Relaxed structures: Fm-3m Rh(100) on Pm-3m LaPd3(100)

9 cells of Rh(100) on 4 of LaPd3(100), with [01-1] along [010]; the film is strained by +4.0% and +4.0% in the plane and −3.4% along its normal. The learned potential PET-MAD placed the film on the substrate, for up to three pairs of terminations. DFT then relaxed up to 6 Å on each side of the interface, with the rest of the substrate held and the rest of the film rigid, and the same atoms of each slab alone.

The interface (La12Pd36Rh63), relaxed in r2SCAN+rVV10:
111
Lattice="8.3675 0 0 0 8.3675 0 0 0 38.4" pbc="T T F"
La 0 0.001 7.505
La 4.184 0.001 7.505
La 0 4.184 7.505
La 4.184 4.184 7.505
Pd 2.091 2.087 7.888
Pd 6.275 2.087 7.888
Pd 2.091 6.271 7.888
Pd 6.275 6.271 7.888
Pd 0.001 2.091 9.71
Pd 4.185 2.091 9.71
Pd 2.091 4.181 9.709
Pd 6.275 4.181 9.709
Pd 0.001 6.275 9.71
Pd 4.185 6.275 9.71
Pd 2.091 8.364 9.709
Pd 6.275 8.364 9.709
Pd 2.089 2.091 11.824
Pd 6.273 2.091 11.824
La 4.179 4.182 11.84
La 8.362 4.182 11.84
Pd 2.089 6.274 11.824
Pd 6.273 6.274 11.824
La 4.179 8.366 11.84
La 8.362 8.366 11.84
Pd 2.087 0.021 13.906
Pd 6.271 0.018 13.876
Pd 4.198 2.091 13.876
Pd 8.345 2.091 13.876
Pd 2.087 4.161 13.906
Pd 6.271 4.164 13.876
Pd 4.201 6.275 13.906
Pd 8.341 6.274 13.906
Pd 2.087 6.275 15.739
Pd 2.087 2.091 15.835
Pd 6.27 6.275 15.835
La 4.317 0.138 16.069
La 8.225 0.136 16.067
La 4.315 4.046 16.067
La 8.224 4.045 16.068
Pd 2.086 4.404 17.839
Pd 0.214 6.276 17.839
Pd 3.957 6.276 17.839
Pd 2.086 8.147 17.839
Pd 6.269 2.092 18.144
Pd 0.668 2.092 18.258
Pd 3.501 2.092 18.258
Pd 6.269 4.859 18.258
Pd 6.269 7.692 18.258
Rh 2.085 6.276 20.04
Rh 4.868 0.692 20.09
Rh 7.668 0.692 20.09
Rh 4.868 3.492 20.09
Rh 7.668 3.492 20.09
Rh 2.084 0.716 20.217
Rh 2.084 3.468 20.217
Rh 4.893 6.276 20.217
Rh 7.644 6.276 20.217
Rh 0.66 2.092 21.924
Rh 3.509 2.092 21.924
Rh 6.268 2.092 21.902
Rh 0.692 4.883 21.904
Rh 3.477 4.883 21.904
Rh 6.268 4.852 21.924
Rh 0.692 7.669 21.904
Rh 3.477 7.669 21.904
Rh 6.268 7.7 21.924
Rh 4.875 0.699 23.746
Rh 7.661 0.699 23.746
Rh 4.875 3.486 23.746
Rh 7.661 3.486 23.746
Rh 2.084 0.692 23.755
Rh 2.084 3.492 23.755
Rh 2.084 6.276 23.753
Rh 4.868 6.276 23.755
Rh 7.668 6.276 23.755
Rh 0.69 2.092 25.588
Rh 3.479 2.092 25.588
Rh 6.268 2.092 25.588
Rh 0.69 4.881 25.588
Rh 3.479 4.881 25.588
Rh 6.268 4.881 25.588
Rh 0.69 7.671 25.588
Rh 3.479 7.671 25.588
Rh 6.268 7.671 25.588
Rh 2.085 0.698 27.416
Rh 4.874 0.698 27.416
Rh 7.663 0.698 27.416
Rh 2.085 3.487 27.416
Rh 4.874 3.487 27.416
Rh 7.663 3.487 27.416
Rh 2.085 6.277 27.416
Rh 4.874 6.277 27.416
Rh 7.663 6.277 27.416
Rh 0.69 2.091 29.251
Rh 3.479 2.091 29.251
Rh 6.268 2.091 29.251
Rh 0.69 4.88 29.251
Rh 3.479 4.88 29.251
Rh 6.268 4.88 29.251
Rh 0.69 7.669 29.251
Rh 3.479 7.669 29.251
Rh 6.268 7.669 29.251
Rh 2.089 0.695 30.956
Rh 4.878 0.695 30.956
Rh 7.667 0.695 30.956
Rh 2.089 3.484 30.956
Rh 4.878 3.484 30.956
Rh 7.667 3.484 30.956
Rh 2.089 6.273 30.956
Rh 4.878 6.273 30.956
Rh 7.667 6.273 30.956

The strained slab of Fm-3m Rh(100) alone (Rh63), relaxed in r2SCAN+rVV10:
63
Lattice="8.3675 0 0 0 8.3675 0 0 0 24" pbc="T T F"
Rh 2.082 0.699 6.598
Rh 4.871 0.699 6.598
Rh 7.66 0.699 6.598
Rh 2.082 3.489 6.598
Rh 4.871 3.489 6.598
Rh 7.66 3.489 6.598
Rh 2.082 6.278 6.598
Rh 4.871 6.278 6.598
Rh 7.66 6.278 6.598
Rh 0.687 2.094 8.325
Rh 3.476 2.094 8.325
Rh 6.265 2.094 8.325
Rh 0.687 4.883 8.325
Rh 3.476 4.883 8.325
Rh 6.265 4.883 8.325
Rh 0.687 7.673 8.325
Rh 3.476 7.673 8.325
Rh 6.265 7.673 8.325
Rh 2.081 0.7 10.144
Rh 4.87 0.7 10.144
Rh 7.659 0.7 10.144
Rh 2.081 3.489 10.144
Rh 4.87 3.489 10.144
Rh 7.659 3.489 10.144
Rh 2.081 6.278 10.144
Rh 4.87 6.278 10.144
Rh 7.659 6.278 10.144
Rh 0.686 2.094 11.999
Rh 3.475 2.094 11.999
Rh 6.265 2.094 11.999
Rh 0.686 4.883 11.999
Rh 3.475 4.883 11.999
Rh 6.265 4.883 11.999
Rh 0.686 7.673 11.999
Rh 3.475 7.673 11.999
Rh 6.265 7.673 11.999
Rh 2.082 0.7 13.827
Rh 4.871 0.7 13.827
Rh 7.66 0.7 13.827
Rh 2.082 3.489 13.827
Rh 4.871 3.489 13.827
Rh 7.66 3.489 13.827
Rh 2.082 6.279 13.827
Rh 4.871 6.279 13.827
Rh 7.66 6.279 13.827
Rh 0.687 2.093 15.662
Rh 3.476 2.093 15.662
Rh 6.265 2.093 15.662
Rh 0.687 4.882 15.662
Rh 3.476 4.882 15.662
Rh 6.265 4.882 15.662
Rh 0.687 7.671 15.662
Rh 3.476 7.671 15.662
Rh 6.265 7.671 15.662
Rh 2.085 0.697 17.367
Rh 4.874 0.697 17.367
Rh 7.663 0.697 17.367
Rh 2.085 3.486 17.367
Rh 4.874 3.486 17.367
Rh 7.663 3.486 17.367
Rh 2.085 6.275 17.367
Rh 4.874 6.275 17.367
Rh 7.663 6.275 17.367

The interface (La12Pd36Rh63), relaxed in r2SCAN+rVV10:
111
Lattice="8.3675 0 0 0 8.3675 0 0 0 38.4" pbc="T T F"
Pd 4.179 2.089 7.483
Pd 8.363 2.089 7.483
Pd 2.089 4.179 7.483
Pd 6.272 4.179 7.483
Pd 4.179 6.273 7.483
Pd 8.363 6.273 7.483
Pd 2.089 8.363 7.483
Pd 6.272 8.363 7.483
La 0 -0.001 9.401
La 4.184 -0.001 9.401
La 0 4.183 9.401
La 4.184 4.183 9.401
Pd 2.09 2.09 9.504
Pd 6.274 2.09 9.504
Pd 2.09 6.274 9.504
Pd 6.274 6.274 9.504
Pd 0.002 2.092 11.563
Pd 4.186 2.092 11.563
Pd 2.091 4.183 11.561
Pd 6.275 4.183 11.561
Pd 0.002 6.276 11.563
Pd 4.186 6.276 11.563
Pd 2.091 8.366 11.561
Pd 6.275 8.366 11.561
Pd 2.093 2.091 13.587
Pd 6.276 2.091 13.649
La 0.013 4.195 13.615
La 4.171 4.195 13.616
Pd 2.092 6.275 13.61
Pd 6.276 6.275 13.587
La 0.013 8.354 13.616
La 4.171 8.354 13.616
Pd 0.087 2.09 15.656
Pd 4.096 2.09 15.657
Pd 2.092 4.232 15.741
Pd 6.276 4.269 15.656
Pd 0.05 6.274 15.741
Pd 4.134 6.275 15.741
Pd 2.092 8.316 15.741
Pd 6.275 8.279 15.657
Pd 6.276 2.091 17.346
Pd 2.091 2.09 17.669
Pd 6.275 6.273 17.669
La 8.321 4.135 17.849
La 4.231 0.046 17.853
La 8.321 0.045 17.85
La 4.231 4.136 17.851
Pd 2.091 6.273 17.978
Rh 6.267 2.081 20.015
Rh 0.714 2.082 20.096
Rh 3.452 2.082 20.097
Rh 6.268 4.896 20.096
Rh 6.268 7.634 20.097
Rh 0.734 4.917 20.23
Rh 3.43 4.916 20.228
Rh 0.734 7.612 20.229
Rh 3.43 7.612 20.227
Rh 4.892 0.707 21.849
Rh 7.641 0.707 21.85
Rh 4.892 3.455 21.85
Rh 7.641 3.455 21.851
Rh 2.083 0.717 21.951
Rh 2.083 3.444 21.953
Rh 4.903 6.265 21.951
Rh 7.63 6.265 21.953
Rh 2.083 6.265 22.054
Rh 6.266 2.081 23.749
Rh 0.664 2.08 23.752
Rh 3.502 2.08 23.752
Rh 0.661 4.843 23.755
Rh 3.505 4.843 23.755
Rh 6.266 4.846 23.752
Rh 0.661 7.686 23.755
Rh 3.504 7.686 23.755
Rh 6.266 7.684 23.752
Rh 2.083 0.686 25.596
Rh 4.872 0.686 25.596
Rh 7.661 0.686 25.596
Rh 2.083 3.475 25.596
Rh 4.872 3.475 25.596
Rh 7.661 3.475 25.596
Rh 2.083 6.264 25.596
Rh 4.872 6.264 25.596
Rh 7.661 6.264 25.596
Rh 0.689 2.081 27.425
Rh 3.478 2.081 27.425
Rh 6.267 2.081 27.425
Rh 0.689 4.87 27.425
Rh 3.478 4.87 27.425
Rh 6.267 4.87 27.425
Rh 0.689 7.66 27.425
Rh 3.478 7.66 27.425
Rh 6.267 7.66 27.425
Rh 2.083 0.685 29.26
Rh 4.872 0.685 29.26
Rh 7.661 0.685 29.26
Rh 2.083 3.474 29.26
Rh 4.872 3.474 29.26
Rh 7.661 3.474 29.26
Rh 2.083 6.263 29.26
Rh 4.872 6.263 29.26
Rh 7.661 6.263 29.26
Rh 0.692 2.078 30.965
Rh 3.481 2.078 30.965
Rh 6.271 2.078 30.965
Rh 0.692 4.867 30.965
Rh 3.481 4.867 30.965
Rh 6.271 4.867 30.965
Rh 0.692 7.656 30.965
Rh 3.481 7.656 30.965
Rh 6.271 7.656 30.965
